Relaxed crystal structures

YSi (Pnma), relaxed in r2SCAN:
{"group": "Pnma", "cell": {"a": 7.923, "b": 3.84, "c": 5.706}, "sites": [["Y", "4c", 0.1793, 0.25, 0.6151], ["Si", "4c", 0.0374, 0.25, 0.1278]]}

YC (Fm-3m), relaxed in r2SCAN:
{"group": "Fm-3m", "cell": {"a": 5.087}, "sites": [["Y", "4a", 0, 0, 0], ["C", "4b", 0.5, 0.5, 0.5]]}

YB (Cmcm), relaxed in r2SCAN:
{"group": "Cmcm", "cell": {"a": 3.565, "b": 12.986, "c": 3.193}, "sites": [["Y", "4c", 0, 0.1245, 0.25], ["B", "4c", 0, 0.4772, 0.25]]}

YNi (Pnma), relaxed in r2SCAN:
{"group": "Pnma", "cell": {"a": 7.185, "b": 4.074, "c": 5.488}, "sites": [["Y", "4c", 0.1802, 0.25, 0.632], ["Ni", "4c", 0.035, 0.25, 0.1182]]}
